Relaxed point defects in CsRbMg2P2 (P4/nmm)

Each is one defect in a periodic cell, named by the atoms that it adds and removes. Nearby atoms may have rearranged, and its site needn't be the most stable one. Unless it was free, the lattice is the bulk crystal's, which may come from another functional.

Mg in place of one P atom (Cs10Mg21P19Rb10, charge +1, atomic moments summing to 0.6 μB), relaxed in r2SCAN+rVV10:
60
Lattice="-4.4906 -8.9812 0 -8.9812 4.4906 0 4.4906 0 -16.2795" pbc="T T T"
Rb -7.809 -3.393 -15.132
Rb 1.072 -3.347 -15.132
Rb -3.385 1.08 -15.132
Rb 1.141 1.163 -15.132
Rb -3.368 -3.369 -14.917
P -5.621 -5.626 -13.662
P -1.111 -5.622 -13.655
P -5.627 -1.116 -13.655
P -1.118 -1.112 -13.658
P -5.614 3.367 -13.698
Mg -1.117 -7.865 -12.31
Mg -3.365 -5.628 -12.289
Mg -5.627 -3.372 -12.288
Mg -1.111 -3.367 -12.286
Mg -7.86 -1.123 -12.298
Mg -3.374 -1.109 -12.288
Mg 1.128 -1.116 -12.311
Mg -5.622 1.127 -12.308
Mg -1.125 1.123 -12.3
Mg -3.374 3.359 -12.312
P -3.364 -7.865 -10.939
P -7.863 -3.377 -10.939
P -3.37 -3.368 -10.949
P 1.125 -3.359 -10.935
P -3.377 1.127 -10.936
Cs -1.122 -1.118 -9.362
Cs -5.617 -5.61 -9.345
Cs -1.117 -5.624 -9.346
Cs -5.631 -1.123 -9.344
Cs -5.602 3.37 -9.34
Cs -3.397 -7.882 -7.075
Cs -3.33 -3.35 -7.08
Cs -7.853 -3.374 -7.039
Cs -7.851 1.149 -7.048
Cs -3.371 1.087 -7.048
P -5.574 -5.655 -5.417
P -10.133 -1.089 -5.417
P -1.119 -1.126 -5.351
P -5.636 -1.131 -5.342
P -5.583 3.367 -5.343
Mg -5.477 -3.41 -4.172
Mg -10.229 -3.334 -4.172
Mg -7.798 -5.754 -4.083
Mg -7.911 -0.987 -4.082
Mg -3.362 -5.616 -3.992
Mg -1.15 -3.344 -3.999
Mg -3.364 -1.114 -3.985
Mg -5.609 1.119 -3.964
Mg -1.086 1.092 -3.999
Mg -7.854 3.353 -3.986
P -3.299 -7.866 -2.623
P -3.426 -3.367 -2.621
P -7.88 1.138 -2.614
P -3.337 1.102 -2.616
Mg -7.853 -3.371 -2.249
Rb -1.118 -1.125 -1.079
Rb -5.471 -5.792 -0.994
Rb -10.201 -5.743 -1.016
Rb -5.508 -0.997 -1.017
Rb -10.239 -0.948 -0.995

Mg in place of one P atom (Cs10Mg21P19Rb10, charge -1, atomic moments summing to 0.6 μB), relaxed in r2SCAN+rVV10:
60
Lattice="-4.4906 -8.9812 0 -8.9812 4.4906 0 4.4906 0 -16.2795" pbc="T T T"
Rb -7.776 -3.387 -15.169
Rb 1.028 -3.351 -15.173
Rb -3.39 1.036 -15.168
Rb 1.133 1.208 -15.171
Rb -3.375 -3.369 -14.85
P -5.621 3.368 -13.696
P -5.635 -5.638 -13.615
P -1.107 -5.628 -13.613
P -5.644 -1.107 -13.614
P -1.115 -1.099 -13.616
Mg -1.114 -7.867 -12.295
Mg -3.368 -5.633 -12.262
Mg -5.64 -3.375 -12.261
Mg -1.111 -3.361 -12.261
Mg -7.867 -1.122 -12.27
Mg -3.382 -1.104 -12.262
Mg 1.124 -1.107 -12.296
Mg -5.636 1.131 -12.296
Mg -1.129 1.123 -12.268
Mg -3.383 3.354 -12.295
P -3.359 -7.865 -10.913
P -7.871 -3.384 -10.913
P -3.376 -3.367 -10.927
P 1.12 -3.35 -10.912
P -3.391 1.128 -10.912
Cs -5.617 -5.616 -9.273
Cs -1.126 -5.619 -9.275
Cs -5.633 -1.119 -9.277
Cs -1.128 -1.115 -9.276
Cs -5.614 3.368 -9.265
Cs -3.36 -7.881 -7.026
Cs -7.856 -3.373 -6.994
Cs -3.383 -3.355 -7.032
Cs -7.877 1.108 -7.029
Cs -3.356 1.132 -7.028
P -5.591 -5.629 -5.435
P -10.135 -1.112 -5.442
P -5.596 -1.101 -5.431
P -1.125 -1.125 -5.403
P -5.632 3.34 -5.427
Mg -5.616 -7.858 -4.031
Mg -7.857 -5.62 -4.043
Mg -3.371 -5.617 -4.032
Mg -10.106 -3.373 -4.045
Mg -5.614 -3.366 -4.043
Mg -1.125 -3.377 -4.035
Mg -7.868 -1.132 -4.05
Mg -3.371 -1.127 -4.032
Mg -5.616 1.117 -4.03
Mg -7.859 3.365 -4.032
P -3.381 -7.873 -2.673
P -3.358 -3.362 -2.672
P -7.872 1.125 -2.672
P -3.359 1.108 -2.667
Mg -7.86 -3.377 -2.086
Rb -1.125 -1.127 -1.179
Rb -5.49 -5.75 -1.062
Rb -10.239 -5.742 -1.072
Rb -10.225 -0.995 -1.068
Rb -5.49 -1.004 -1.074

Mg in place of one P atom (Cs10Mg21P19Rb10, charge -3), relaxed in r2SCAN+rVV10:
60
Lattice="-4.4906 -8.9812 0 -8.9812 4.4906 0 4.4906 0 -16.2795" pbc="T T T"
Rb -7.759 -3.382 -15.159
Rb 1.015 -3.353 -15.16
Rb -3.383 1.024 -15.159
Rb 1.132 1.217 -15.16
Rb -3.368 -3.367 -14.845
P -5.619 3.37 -13.664
P -5.634 -5.64 -13.578
P -1.1 -5.629 -13.569
P -5.645 -1.103 -13.567
P -1.112 -1.094 -13.578
Mg -1.112 -7.865 -12.242
Mg -3.363 -5.628 -12.214
Mg -5.632 -3.376 -12.209
Mg -1.114 -3.359 -12.211
Mg -7.866 -1.121 -12.214
Mg -3.382 -1.107 -12.214
Mg 1.123 -1.105 -12.245
Mg -5.637 1.134 -12.245
Mg -1.128 1.123 -12.211
Mg -3.38 3.355 -12.247
P -3.359 -7.864 -10.891
P -7.864 -3.387 -10.889
P -3.372 -3.369 -10.901
P 1.117 -3.344 -10.89
P -3.393 1.13 -10.894
Cs -5.617 -5.62 -9.229
Cs -1.117 -5.613 -9.229
Cs -5.639 -1.109 -9.22
Cs -1.142 -1.11 -9.22
Cs -5.614 3.373 -9.221
Cs -3.328 -7.882 -7.076
Cs -3.406 -3.36 -7.091
Cs -7.893 1.126 -7.064
Cs -3.37 1.156 -7.065
Cs -7.85 -3.374 -7.001
P -5.552 -5.663 -5.522
P -10.117 -1.089 -5.519
P -5.597 -1.134 -5.458
P -1.102 -1.127 -5.476
P -5.58 3.337 -5.451
Mg -3.352 -5.62 -4.122
Mg -5.636 -3.419 -4.066
Mg -1.105 -3.372 -4.122
Mg -3.368 -1.153 -4.12
Mg -5.605 1.107 -4.101
Mg -1.126 1.115 -4.119
Mg -7.831 3.387 -4.108
Mg -7.806 -5.602 -4.011
Mg -10.062 -3.33 -4.044
Mg -7.895 -1.143 -4.012
P -3.396 -7.868 -2.738
P -3.335 -3.372 -2.74
P -3.347 1.048 -2.727
P -7.863 1.183 -2.726
Mg -7.857 -3.37 -2.11
Rb -1.113 -1.126 -1.258
Rb -5.469 -5.775 -1.107
Rb -10.204 -5.747 -1.141
Rb -10.233 -0.96 -1.101
Rb -5.48 -1.011 -1.146

Mg in place of one P atom (Cs10Mg21P19Rb10, charge +2, atomic moments summing to 0.3 μB), relaxed in r2SCAN+rVV10:
60
Lattice="-4.4906 -8.9812 0 -8.9812 4.4906 0 4.4906 0 -16.2795" pbc="T T T"
Rb -7.816 -3.397 -15.094
Rb 1.079 -3.344 -15.093
Rb -3.389 1.08 -15.093
Rb 1.144 1.161 -15.095
Rb -3.369 -3.37 -14.882
P -5.62 -5.625 -13.659
P -1.112 -5.622 -13.66
P -5.627 -1.117 -13.66
P -1.118 -1.113 -13.656
P -5.613 3.366 -13.696
Mg -1.116 -7.866 -12.308
Mg -3.365 -5.628 -12.286
Mg -5.627 -3.372 -12.286
Mg -1.11 -3.369 -12.285
Mg -7.86 -1.123 -12.301
Mg -3.375 -1.11 -12.287
Mg 1.129 -1.116 -12.31
Mg -5.623 1.127 -12.306
Mg -1.124 1.124 -12.3
Mg -3.374 3.359 -12.309
P -3.364 -7.864 -10.938
P -7.863 -3.376 -10.94
P -3.369 -3.369 -10.948
P 1.125 -3.361 -10.936
P -3.376 1.126 -10.938
Cs -5.617 -5.599 -9.367
Cs -1.117 -5.633 -9.367
Cs -5.632 -1.127 -9.366
Cs -1.12 -1.119 -9.397
Cs -5.6 3.375 -9.361
Cs -3.434 -7.875 -7.102
Cs -7.854 -3.373 -7.093
Cs -3.296 -3.352 -7.111
Cs -3.349 1.061 -7.108
Cs -7.872 1.179 -7.106
P -5.583 -5.618 -5.37
P -10.128 -1.12 -5.378
P -5.599 -1.099 -5.368
P -5.616 3.342 -5.364
P -1.117 -1.124 -5.31
Mg -7.84 -5.814 -4.218
Mg -10.289 -3.381 -4.215
Mg -5.416 -3.353 -4.216
Mg -7.87 -0.938 -4.215
Mg -5.563 -7.878 -3.968
Mg -1.162 -3.355 -3.973
Mg -3.346 -1.08 -3.969
Mg -7.869 3.322 -3.967
Mg -3.363 -5.615 -3.948
Mg -5.611 1.119 -3.948
P -3.289 -7.883 -2.601
P -3.435 -3.347 -2.603
P -7.881 1.048 -2.599
P -3.339 1.19 -2.598
Mg -7.854 -3.379 -2.29
Rb -10.251 -5.765 -0.957
Rb -1.118 -1.126 -1.038
Rb -10.242 -0.969 -0.953
Rb -5.463 -0.982 -0.958
Rb -5.462 -5.774 -0.949

Mg in place of one P atom (Cs10Mg21P19Rb10, charge -2, atomic moments summing to 0.4 μB), loosely relaxed in r2SCAN+rVV10:
60
Lattice="-4.4906 -8.9812 0 -8.9812 4.4906 0 4.4906 0 -16.2795" pbc="T T T"
Rb -7.761 -3.392 -15.173
Rb 1.015 -3.349 -15.178
Rb -3.39 1.027 -15.183
Rb 1.131 1.218 -15.182
Rb -3.378 -3.367 -14.778
P -5.621 3.367 -13.708
P -5.641 -5.64 -13.61
P -1.103 -5.63 -13.604
P -5.648 -1.103 -13.608
P -1.113 -1.096 -13.614
Mg -1.116 -7.868 -12.279
Mg 1.124 -1.109 -12.285
Mg -5.638 1.133 -12.28
Mg -3.387 3.357 -12.28
Mg -3.369 -5.64 -12.242
Mg -5.646 -3.373 -12.234
Mg -1.104 -3.359 -12.237
Mg -7.866 -1.121 -12.248
Mg -3.383 -1.096 -12.24
Mg -1.131 1.121 -12.25
P -3.361 -7.872 -10.913
P -7.876 -3.383 -10.908
P -3.375 -3.368 -10.934
P 1.125 -3.348 -10.906
P -3.394 1.134 -10.909
Cs -5.622 -5.619 -9.247
Cs -1.124 -5.615 -9.249
Cs -5.631 -1.115 -9.247
Cs -1.124 -1.117 -9.228
Cs -5.612 3.363 -9.235
Cs -3.332 -7.864 -7.065
Cs -3.41 -3.368 -7.074
Cs -7.871 1.1 -7.057
Cs -3.362 1.133 -7.06
Cs -7.859 -3.379 -7.03
P -5.583 -5.656 -5.452
P -10.134 -1.085 -5.458
P -5.601 -1.099 -5.43
P -1.125 -1.128 -5.429
P -5.628 3.34 -5.428
Mg -3.368 -5.618 -4.059
Mg -1.126 -3.366 -4.064
Mg -3.377 -1.138 -4.057
Mg -1.121 1.112 -4.062
Mg -7.853 3.371 -4.059
Mg -7.838 -5.614 -4.035
Mg -10.087 -3.355 -4.048
Mg -5.633 -3.386 -4.047
Mg -7.885 -1.132 -4.041
Mg -5.616 1.12 -4.04
P -3.383 -7.872 -2.684
P -3.356 -3.365 -2.68
P -7.88 1.144 -2.674
P -3.351 1.089 -2.678
Mg -7.86 -3.373 -2.089
Rb -1.124 -1.124 -1.197
Rb -10.256 -5.756 -1.077
Rb -5.464 -5.78 -1.05
Rb -5.472 -0.99 -1.076
Rb -10.254 -0.97 -1.049

Mg in place of one Cs atom (Cs9Mg21P20Rb10, charge +1), loosely relaxed in r2SCAN+rVV10:
60
Lattice="-4.4906 -8.9812 0 -8.9812 4.4906 0 4.4906 0 -16.2795" pbc="T T T"
Rb -7.864 -3.373 -15.179
Rb -3.36 -3.363 -15.194
Rb 1.12 -3.358 -15.176
Rb -3.367 1.119 -15.179
Rb 1.114 1.114 -15.176
P -5.607 -5.621 -13.751
P -1.133 -5.604 -13.753
P -5.607 -1.114 -13.75
P -1.126 -1.124 -13.726
P -5.625 3.361 -13.748
Mg -1.132 -7.857 -12.384
Mg -5.608 -3.369 -12.386
Mg -7.861 -1.114 -12.385
Mg -3.372 3.362 -12.386
Mg -3.369 -5.612 -12.342
Mg -1.128 -3.372 -12.343
Mg -3.373 -1.12 -12.346
Mg 1.124 -1.126 -12.342
Mg -5.617 1.124 -12.337
Mg -1.121 1.125 -12.345
P -7.86 -3.367 -11.07
P -3.367 -7.854 -10.988
P -3.376 -3.372 -10.987
P 1.124 -3.372 -10.984
P -3.373 1.126 -10.988
Cs -1.122 -1.125 -9.387
Cs -1.031 -5.694 -9.348
Cs -5.708 -5.525 -9.339
Cs -5.705 -1.213 -9.348
Cs -5.528 3.463 -9.344
Cs -3.345 -7.838 -7.067
Cs -3.387 -3.401 -7.067
Cs -7.835 1.102 -7.07
Cs -3.394 1.14 -7.062
Mg -7.858 -3.32 -5.585
P -5.72 -5.513 -5.363
P -9.978 -1.235 -5.361
P -5.727 -1.247 -5.359
P -1.123 -1.127 -5.391
P -5.515 3.473 -5.363
Mg -3.366 -5.619 -4.01
Mg -1.073 -3.357 -4.019
Mg -3.357 -1.174 -4.023
Mg -5.614 1.124 -4.006
Mg -1.17 1.109 -4.022
Mg -7.871 3.412 -4.023
Mg -7.87 -5.704 -3.885
Mg -10.195 -3.368 -3.871
Mg -5.52 -3.389 -3.867
Mg -7.847 -1.026 -3.852
P -7.858 -3.37 -2.659
P -3.439 -7.831 -2.631
P -3.292 -3.405 -2.633
P -3.403 1.05 -2.635
P -7.825 1.195 -2.623
Rb -10.127 -5.619 -1.053
Rb -5.613 -5.649 -1.053
Rb -1.123 -1.124 -1.083
Rb -10.112 -1.094 -1.048
Rb -5.579 -1.122 -1.049

Mg in place of one Rb atom (Cs10Mg21P20Rb9, charge +1), relaxed in r2SCAN+rVV10:
60
Lattice="-4.4906 -8.9812 0 -8.9812 4.4906 0 4.4906 0 -16.2795" pbc="T T T"
Rb -3.389 -3.388 -15.31
Rb 1.143 -3.385 -15.308
Rb -3.393 1.146 -15.305
Rb 1.142 1.152 -15.307
Mg -7.826 -3.39 -14.047
P -1.028 -5.699 -13.766
P -5.727 -5.501 -13.767
P -5.712 -1.226 -13.766
P -1.126 -1.116 -13.791
P -5.519 3.472 -13.767
Mg -3.368 -5.604 -12.407
Mg -1.082 -3.351 -12.419
Mg -3.358 -1.16 -12.42
Mg 1.11 -1.076 -12.422
Mg -5.617 1.124 -12.405
Mg -1.169 1.116 -12.419
Mg -1.207 -7.843 -12.299
Mg -5.525 -3.37 -12.277
Mg -7.855 -1.035 -12.295
Mg -3.384 3.283 -12.281
P -7.861 -3.364 -11.092
P -3.434 -7.822 -11.049
P -3.304 -3.39 -11.036
P 1.151 -3.302 -11.041
P -3.402 1.061 -11.038
Cs -5.619 -5.632 -9.304
Cs -1.119 -5.586 -9.308
Cs -5.598 -1.12 -9.311
Cs -1.12 -1.119 -9.322
Cs -5.636 3.38 -9.311
Cs -3.366 -7.859 -6.922
Cs -7.846 -3.363 -6.922
Cs -3.367 -3.358 -6.918
Cs -7.85 1.116 -6.919
Cs -3.374 1.112 -6.919
P -5.614 -5.61 -5.33
P -10.094 -1.117 -5.331
P -5.608 -1.123 -5.302
P -1.123 -1.129 -5.325
P -5.604 3.364 -5.329
Mg -5.615 -7.858 -3.964
Mg -3.362 -5.608 -3.967
Mg -10.093 -3.369 -3.966
Mg -7.856 3.363 -3.964
Mg -7.854 -5.612 -3.928
Mg -5.612 -3.374 -3.931
Mg -1.119 -3.369 -3.924
Mg -7.86 -1.121 -3.933
Mg -3.357 -1.125 -3.929
Mg -5.607 1.128 -3.93
P -3.363 -7.857 -2.627
P -7.857 -3.372 -2.573
P -3.361 -3.372 -2.572
P -7.858 1.124 -2.573
P -3.362 1.129 -2.574
Rb -5.521 -5.697 -1.092
Rb -10.187 -5.53 -1.094
Rb -10.186 -1.207 -1.095
Rb -5.61 -1.123 -1.135
Rb -1.035 -1.033 -1.095

One P vacancy (Cs20Mg40P39Rb20, charge +3), relaxed in r2SCAN+rVV10:
119
Lattice="4.4906 13.4718 0 13.4718 -4.4906 0 4.4906 4.4906 -16.2795" pbc="T T T"
Rb 14.597 1.123 -15.134
Rb 5.587 5.592 -15.12
Rb 10.11 5.592 -15.135
Rb 14.616 5.582 -15.127
Rb 19.065 5.604 -15.135
Rb 10.099 10.104 -15.071
Rb 14.617 10.111 -15.141
Rb 19.07 10.132 -15.125
Rb 10.098 14.618 -15.134
Rb 14.624 14.62 -15.127
P 7.859 3.37 -13.696
P 12.353 3.367 -13.691
P 16.84 3.363 -13.688
P 7.86 7.86 -13.714
P 12.346 7.859 -13.729
P 16.842 7.856 -13.708
P 7.86 12.347 -13.717
P 12.346 12.351 -13.728
P 16.844 12.354 -13.701
P 21.329 12.35 -13.687
Mg 14.596 7.857 -12.351
Mg 12.353 1.12 -12.325
Mg 16.838 1.121 -12.317
Mg 5.615 3.368 -12.321
Mg 10.105 3.367 -12.327
Mg 14.595 3.365 -12.324
Mg 7.86 5.613 -12.331
Mg 12.352 5.615 -12.336
Mg 16.84 5.615 -12.326
Mg 5.612 7.856 -12.329
Mg 10.107 7.851 -12.335
Mg 19.081 7.858 -12.338
Mg 7.852 10.104 -12.334
Mg 12.357 10.104 -12.349
Mg 16.842 10.104 -12.341
Mg 10.107 12.357 -12.336
Mg 14.596 12.352 -12.349
Mg 19.084 12.352 -12.323
Mg 7.858 14.595 -12.334
Mg 12.351 14.594 -12.336
P 10.1 1.117 -10.966
P 5.619 5.615 -10.954
P 10.108 5.618 -10.962
P 14.592 5.621 -10.966
P 5.616 10.106 -10.961
P 10.108 10.104 -10.986
P 14.592 10.104 -10.989
P 19.085 10.098 -10.967
P 10.107 14.589 -10.961
P 14.593 1.121 -10.947
Cs 12.348 3.368 -9.371
Cs 12.373 7.886 -9.358
Cs 16.812 7.88 -9.36
Cs 7.861 12.347 -9.373
Cs 12.377 12.324 -9.358
Cs 16.816 12.318 -9.358
Cs 3.363 3.358 -9.348
Cs 7.868 3.36 -9.349
Cs 16.835 3.377 -9.348
Cs 7.869 7.866 -9.349
Cs 5.621 1.012 -7.074
Cs 14.487 1.118 -7.075
Cs 5.616 5.613 -7.064
Cs 10.217 5.617 -7.074
Cs 5.612 10.215 -7.075
Cs 10.11 1.112 -6.986
Cs 14.593 5.624 -6.986
Cs 10.119 10.108 -6.985
Cs 14.598 10.103 -6.969
Cs 19.076 10.098 -6.988
P 12.368 -1.132 -5.286
P 3.394 3.38 -5.252
P 12.351 3.367 -5.273
P 7.839 7.844 -5.252
P 16.837 7.84 -5.283
P 12.337 7.865 -5.285
P 7.861 12.349 -5.274
P 12.36 12.365 -5.285
P 16.858 3.342 -5.249
P 7.847 3.391 -5.247
Mg 5.621 3.053 -4.153
Mg 3.056 5.605 -4.154
Mg 8.176 5.619 -4.152
Mg 5.611 8.171 -4.153
Mg 14.543 -1.182 -3.885
Mg 10.127 -1.143 -3.914
Mg 3.328 1.065 -3.876
Mg 7.919 1.068 -3.882
Mg 12.353 1.101 -3.933
Mg 10.164 3.324 -3.875
Mg 14.54 3.408 -3.876
Mg 12.351 5.632 -3.932
Mg 16.785 5.664 -3.882
Mg 10.161 7.915 -3.884
Mg 14.579 7.876 -3.913
Mg 12.372 10.122 -3.914
Mg 16.824 10.083 -3.914
Mg 7.904 10.16 -3.877
Mg 5.596 12.347 -3.932
Mg 10.126 12.35 -3.933
P 1.113 1.094 -2.532
P 10.134 1.109 -2.533
P 14.626 1.113 -2.532
P 5.622 1.15 -2.531
P 10.078 5.619 -2.531
P 14.57 5.623 -2.533
P 5.61 10.073 -2.53
P 10.119 10.13 -2.537
P 14.598 10.102 -2.546
Rb 7.882 -1.149 -1.013
Rb 12.328 -1.146 -1.012
Rb 3.266 3.257 -1.008
Rb 7.966 3.264 -1.013
Rb 12.352 3.366 -0.998
Rb 12.376 7.879 -1.013
Rb 16.821 7.882 -1.011
Rb 3.263 7.961 -1.011
Rb 7.965 7.965 -1.011
Rb 7.86 12.347 -0.998

P in place of one Mg atom (Cs20Mg39P41Rb20, charge +3), relaxed in r2SCAN+rVV10:
120
Lattice="4.4906 13.4718 0 13.4718 -4.4906 0 4.4906 4.4906 -16.2795" pbc="T T T"
Rb 14.556 1.112 -15.289
Rb 5.549 5.609 -15.288
Rb 10.165 5.621 -15.29
Rb 14.631 5.627 -15.29
Rb 10.132 10.129 -15.253
Rb 10.073 14.574 -15.252
Rb 19.054 5.627 -15.248
Rb 14.607 10.121 -15.246
Rb 19.072 10.089 -15.245
Rb 14.623 14.585 -15.249
P 12.345 3.368 -13.728
P 16.841 3.371 -13.727
P 12.331 7.886 -13.734
P 16.826 7.855 -13.724
P 7.852 12.279 -13.718
P 21.346 12.324 -13.73
P 12.352 12.425 -13.719
P 16.852 12.356 -13.724
P 7.863 3.719 -13.563
P 7.851 7.511 -13.561
Mg 16.769 1.111 -12.507
Mg 12.417 5.628 -12.509
Mg 12.39 1.099 -12.363
Mg 5.552 3.296 -12.359
Mg 10.175 3.309 -12.355
P 7.857 5.614 -12.362
Mg 16.797 5.641 -12.363
Mg 5.54 7.92 -12.354
Mg 10.163 7.934 -12.361
Mg 14.592 7.889 -12.355
Mg 19.055 7.857 -12.357
Mg 16.839 10.105 -12.355
Mg 19.085 12.322 -12.352
Mg 10.103 12.352 -12.366
Mg 14.622 12.354 -12.36
Mg 14.593 3.369 -12.347
Mg 12.372 10.148 -12.349
Mg 7.833 14.554 -12.345
Mg 7.845 10.177 -12.207
Mg 12.359 14.526 -12.208
P 5.965 5.608 -11.16
P 9.752 5.622 -11.162
P 10.125 1.142 -10.984
P 14.661 1.122 -10.998
P 14.523 5.617 -11
P 5.588 10.087 -10.982
P 10.105 10.104 -10.988
P 14.584 10.119 -10.99
P 19.092 10.092 -10.987
P 10.101 14.598 -10.986
Cs 3.367 3.352 -9.295
Cs 12.357 3.354 -9.293
Cs 16.829 3.384 -9.293
Cs 12.348 7.877 -9.297
Cs 16.825 7.872 -9.291
Cs 16.853 12.338 -9.291
Cs 7.86 3.304 -9.232
Cs 7.854 7.925 -9.234
Cs 12.358 12.319 -9.245
Cs 7.846 12.381 -9.244
Cs 5.609 1.107 -6.922
Cs 10.118 1.1 -6.924
Cs 14.595 1.113 -6.93
Cs 5.622 5.616 -6.917
Cs 10.093 5.617 -6.915
Cs 14.6 5.623 -6.928
Cs 5.601 10.126 -6.924
Cs 10.104 10.121 -6.92
Cs 14.61 10.107 -6.928
Cs 19.072 10.101 -6.931
P 12.351 -1.125 -5.311
P 3.37 3.371 -5.319
P 7.858 3.37 -5.324
P 12.35 3.366 -5.33
P 16.845 3.368 -5.323
P 7.854 7.858 -5.317
P 12.346 7.861 -5.325
P 16.841 7.859 -5.31
P 7.856 12.347 -5.304
P 12.35 12.35 -5.312
Mg 3.367 1.123 -3.952
Mg 10.107 3.367 -3.953
Mg 14.595 3.368 -3.954
Mg 12.351 5.612 -3.954
Mg 10.105 -1.124 -3.943
Mg 14.593 -1.122 -3.947
Mg 7.863 1.125 -3.949
Mg 12.351 1.124 -3.947
Mg 5.616 3.368 -3.947
Mg 3.367 5.617 -3.945
Mg 7.859 5.613 -3.941
Mg 16.838 5.613 -3.943
Mg 5.612 7.86 -3.939
Mg 10.104 7.86 -3.947
Mg 14.593 7.857 -3.947
Mg 7.856 10.102 -3.94
Mg 12.352 10.104 -3.945
Mg 16.839 10.102 -3.941
Mg 5.61 12.349 -3.939
Mg 10.107 12.349 -3.943
P 1.127 1.125 -2.57
P 5.614 1.125 -2.575
P 10.106 1.127 -2.58
P 14.596 1.122 -2.57
P 5.611 5.61 -2.567
P 10.107 5.614 -2.585
P 14.592 5.608 -2.581
P 5.614 10.105 -2.561
P 10.104 10.105 -2.568
P 14.592 10.101 -2.576
Rb 7.873 -1.121 -1.152
Rb 12.336 -1.122 -1.153
Rb 7.879 3.376 -1.15
Rb 3.367 3.354 -1.146
Rb 12.346 3.383 -1.144
Rb 12.353 7.842 -1.143
Rb 16.818 7.848 -1.149
Rb 3.356 7.859 -1.144
Rb 7.87 7.856 -1.143
Rb 7.862 12.365 -1.147

One P vacancy (Cs20Mg40P39Rb20, charge +2, atomic moments summing to 0.2 μB), relaxed in r2SCAN+rVV10:
119
Lattice="4.4906 13.4718 0 13.4718 -4.4906 0 4.4906 4.4906 -16.2795" pbc="T T T"
Rb 14.598 1.124 -15.17
Rb 5.595 5.599 -15.159
Rb 10.106 5.596 -15.165
Rb 14.611 5.59 -15.162
Rb 19.07 5.606 -15.164
Rb 14.612 10.109 -15.169
Rb 19.075 10.124 -15.162
Rb 10.1 14.615 -15.164
Rb 14.612 14.614 -15.161
Rb 10.101 10.102 -15.125
P 7.859 3.368 -13.718
P 12.352 3.367 -13.713
P 16.84 3.364 -13.712
P 7.86 7.859 -13.729
P 12.348 7.859 -13.736
P 16.841 7.858 -13.724
P 7.859 12.347 -13.73
P 12.346 12.349 -13.736
P 21.328 12.35 -13.712
P 16.842 12.354 -13.717
Mg 14.596 7.858 -12.356
Mg 19.083 7.858 -12.351
Mg 12.354 10.104 -12.355
Mg 14.595 12.351 -12.353
Mg 12.35 14.595 -12.35
Mg 12.351 1.122 -12.34
Mg 16.839 1.122 -12.34
Mg 5.614 3.368 -12.343
Mg 10.104 3.367 -12.345
Mg 14.595 3.367 -12.341
Mg 7.859 5.612 -12.349
Mg 12.351 5.613 -12.348
Mg 16.84 5.614 -12.344
Mg 5.612 7.857 -12.347
Mg 10.105 7.853 -12.349
Mg 7.853 10.104 -12.349
Mg 16.841 10.104 -12.35
Mg 10.105 12.354 -12.349
Mg 19.084 12.35 -12.341
Mg 7.857 14.595 -12.349
P 10.1 1.121 -10.975
P 14.595 1.122 -10.967
P 5.618 5.614 -10.973
P 10.104 5.615 -10.976
P 14.594 5.618 -10.976
P 5.614 10.104 -10.976
P 10.105 10.104 -10.991
P 14.593 10.104 -10.988
P 19.086 10.1 -10.977
P 10.105 14.592 -10.975
Cs 3.366 3.362 -9.353
Cs 7.862 3.364 -9.352
Cs 12.348 3.369 -9.365
Cs 16.839 3.372 -9.353
Cs 7.864 7.862 -9.35
Cs 12.36 7.872 -9.356
Cs 16.827 7.869 -9.359
Cs 7.86 12.347 -9.362
Cs 12.361 12.337 -9.356
Cs 16.828 12.334 -9.359
Cs 5.617 5.614 -7.052
Cs 5.617 1.061 -7.041
Cs 10.108 1.117 -6.987
Cs 14.536 1.122 -7.041
Cs 10.166 5.616 -7.041
Cs 14.593 5.619 -6.987
Cs 10.111 10.107 -6.985
Cs 14.596 10.103 -6.98
Cs 19.084 10.099 -6.986
Cs 5.616 10.166 -7.042
P 12.364 -1.127 -5.308
P 16.855 3.348 -5.284
P 3.39 3.379 -5.284
P 7.849 3.387 -5.283
P 12.351 3.368 -5.3
P 7.842 7.845 -5.286
P 16.839 7.845 -5.306
P 12.34 7.861 -5.308
P 7.861 12.348 -5.3
P 12.355 12.361 -5.308
Mg 5.62 3.186 -4.08
Mg 3.19 5.609 -4.079
Mg 8.042 5.617 -4.08
Mg 5.612 8.039 -4.081
Mg 12.353 1.11 -3.951
Mg 12.35 5.625 -3.951
Mg 5.604 12.347 -3.951
Mg 10.118 12.35 -3.952
Mg 14.565 -1.157 -3.922
Mg 10.118 -1.134 -3.94
Mg 3.347 1.087 -3.917
Mg 7.895 1.09 -3.923
Mg 10.141 3.344 -3.916
Mg 14.562 3.391 -3.917
Mg 16.809 5.644 -3.922
Mg 10.138 7.892 -3.923
Mg 14.585 7.868 -3.94
Mg 7.885 10.137 -3.917
Mg 12.362 10.115 -3.94
Mg 16.832 10.091 -3.939
P 1.121 1.105 -2.565
P 5.621 1.147 -2.563
P 10.123 1.117 -2.567
P 14.623 1.117 -2.563
P 10.081 5.619 -2.562
P 14.58 5.617 -2.566
P 5.611 10.077 -2.563
P 10.111 10.12 -2.567
P 14.597 10.103 -2.575
Rb 7.875 -1.138 -1.058
Rb 12.337 -1.138 -1.057
Rb 3.3 3.295 -1.053
Rb 7.933 3.297 -1.056
Rb 3.298 7.928 -1.055
Rb 7.931 7.93 -1.056
Rb 12.366 7.873 -1.06
Rb 16.828 7.873 -1.057
Rb 12.351 3.368 -1.049
Rb 7.86 12.349 -1.048
